Relaxed surfaces of ScHfN2 (P63/mmc)

Miller indices refer to the conventional cell with roughly a = 3.1 Å, c = 10.8 Å. A slab's termination, or an adsorbate's site, needn't be the most stable one. Unless it was free, the lattice is the bulk crystal's, which may come from another functional.

A (10-10) slab (8 Hf, 16 N and 8 Sc atoms, net moment 0.5 μB), relaxed in r2SCAN:
32
Lattice="3.1516 0 0 0 10.6457 0 0 0 26.8273" pbc="T T F"
Hf 1.576 2.661 7.763
N 0 1.281 8.373
N 0 4.042 8.373
Sc 1.576 0.067 9.387
Sc 1.576 5.256 9.387
N 0 6.575 10.238
N 0 9.394 10.238
Hf 0 2.661 10.305
Hf 1.576 7.984 10.966
N 1.576 1.277 11.169
N 1.576 4.046 11.169
Sc 0 -0.001 12.067
Sc 0 5.324 12.067
N 1.576 6.651 12.902
N 1.576 9.318 12.902
Hf 1.576 2.661 12.995
Hf 0 7.984 13.832
N 0 1.328 13.926
N 0 3.995 13.926
Sc 1.576 0.001 14.76
Sc 1.576 5.322 14.76
N 0 6.6 15.658
N 0 9.368 15.658
Hf 0 2.661 15.862
Hf 1.576 7.984 16.523
N 1.576 1.252 16.59
N 1.576 4.071 16.59
Sc 0 5.39 17.44
Sc 0 10.578 17.44
N 1.576 6.603 18.454
N 1.576 9.365 18.454
Hf 0 7.984 19.064

A (10-11) slab (16 Hf, 32 N and 16 Sc atoms), relaxed in r2SCAN:
64
Lattice="6.3032 0 0 1.5758 10.99 0 0 0 25.5755" pbc="T T F"
Sc 6.303 5.327 7.69
Hf 1.59 2.232 7.934
Hf 4.713 2.239 7.934
N 3.152 0.749 8.186
N 6.303 0.786 8.224
N 6.303 3.512 8.803
N 1.457 6.19 8.77
N 4.846 6.187 8.771
N 3.152 3.368 8.903
Sc 3.151 10.337 8.91
Sc 6.305 10.36 8.909
N 1.58 8.883 9.409
N 4.723 8.877 9.411
Hf 3.152 7.252 9.655
Hf 6.302 7.388 9.836
Sc 1.605 4.479 10.109
Sc 4.699 4.48 10.111
Hf 3.151 1.664 10.43
Hf 6.304 1.664 10.437
N 1.573 0.108 10.931
N 4.73 0.11 10.933
N 3.151 5.559 11.241
N 6.303 5.537 11.327
Sc 1.588 9.63 11.487
Sc 4.716 9.63 11.486
N 1.576 2.776 11.613
N 4.728 2.777 11.615
N 3.151 8.126 11.958
N 6.305 8.145 11.98
Hf 1.586 6.596 12.538
Hf 4.717 6.597 12.542
Sc 3.152 3.782 12.8
Sc 6.303 3.819 12.775
Hf 1.566 1.005 13.038
Hf 4.738 1.004 13.033
N 4.726 10.446 13.595
N 1.577 10.464 13.618
N 1.576 4.825 13.962
N 4.727 4.824 13.961
Sc 3.14 8.961 14.089
Sc 6.315 8.961 14.089
N 3.152 2.063 14.249
N 6.303 2.042 14.334
N 1.578 7.493 14.644
N 4.725 7.491 14.642
Hf 3.151 5.937 15.139
Hf 6.304 5.937 15.145
Sc 1.547 3.121 15.467
Sc 4.756 3.121 15.465
Hf 3.152 0.213 15.739
Hf 6.302 0.349 15.921
N 3.147 9.708 16.166
N 6.308 9.714 16.164
N 6.303 4.232 16.672
Sc 4.726 8.231 16.667
Sc 1.577 8.254 16.665
N 1.695 1.411 16.805
N 4.609 1.414 16.804
N 3.151 4.089 16.772
N 3.152 6.814 17.352
N 6.303 6.852 17.389
Hf 1.561 5.369 17.641
Hf 4.742 5.361 17.641
Sc 3.152 2.274 17.886

A (20-21) slab (16 Hf, 32 N and 16 Sc atoms, net moment 0.3 μB), relaxed in r2SCAN with the first 28 atoms held:
64
Lattice="3.1516 0 0 1.5758 21.4657 0 0 0 27.6866" pbc="T T F"
Hf 3.152 12.736 11.561
Sc 1.576 20.772 11.674
Hf 1.576 7.341 11.786
N 3.152 16.669 12.065
N 1.576 11.274 12.291
Sc 3.152 4.586 12.35
N 3.152 19.363 12.41
N 1.576 13.968 12.636
Hf 1.576 1.83 12.914
Sc 3.152 9.865 13.027
Hf 1.576 17.9 13.14
N 1.576 5.763 13.419
N 3.152 0.367 13.644
Sc 3.152 15.145 13.704
N 1.576 8.457 13.764
N 3.152 3.062 13.99
Hf 1.576 12.389 14.268
Sc 3.152 20.425 14.381
Hf 3.152 6.994 14.494
N 1.576 16.322 14.772
N 3.152 10.927 14.998
Sc 1.576 4.239 15.058
N 1.576 19.016 15.118
N 3.152 13.621 15.343
Hf 3.152 1.483 15.622
Sc 1.576 9.518 15.734
Hf 3.152 17.553 15.847
N 3.152 5.415 16.126
Hf 1.576 2.494 7.747
N 3.152 1.017 8.169
N 3.152 3.771 8.541
Sc 3.152 21.165 9.006
Hf 1.576 13.012 9.073
N 3.152 11.563 9.515
Sc 1.576 4.89 9.722
N 1.576 19.638 9.717
N 3.152 14.308 9.86
Hf 3.152 2.149 10.247
Sc 1.576 10.223 10.397
Hf 3.152 18.385 10.49
N 3.152 6.043 10.76
N 1.576 0.661 10.928
Sc 1.576 15.443 10.985
N 3.152 8.839 11.129
N 1.576 3.419 11.289
N 3.152 21.448 16.283
Sc 1.576 14.789 16.374
N 3.152 8.145 16.476
N 1.576 2.771 16.639
Sc 1.576 20.065 17.014
Hf 1.576 6.656 17.163
Hf 3.152 12.06 17.163
N 3.152 16.021 17.425
Sc 3.152 3.928 17.689
N 1.576 10.53 17.707
N 3.152 18.696 17.858
N 1.576 13.324 17.999
Sc 3.152 9.122 18.391
Hf 1.576 17.222 18.479
N 1.576 5.02 18.869
Sc 3.152 14.655 19.149
N 1.576 7.767 19.239
Hf 3.152 6.309 19.657
N 1.576 15.789 19.822
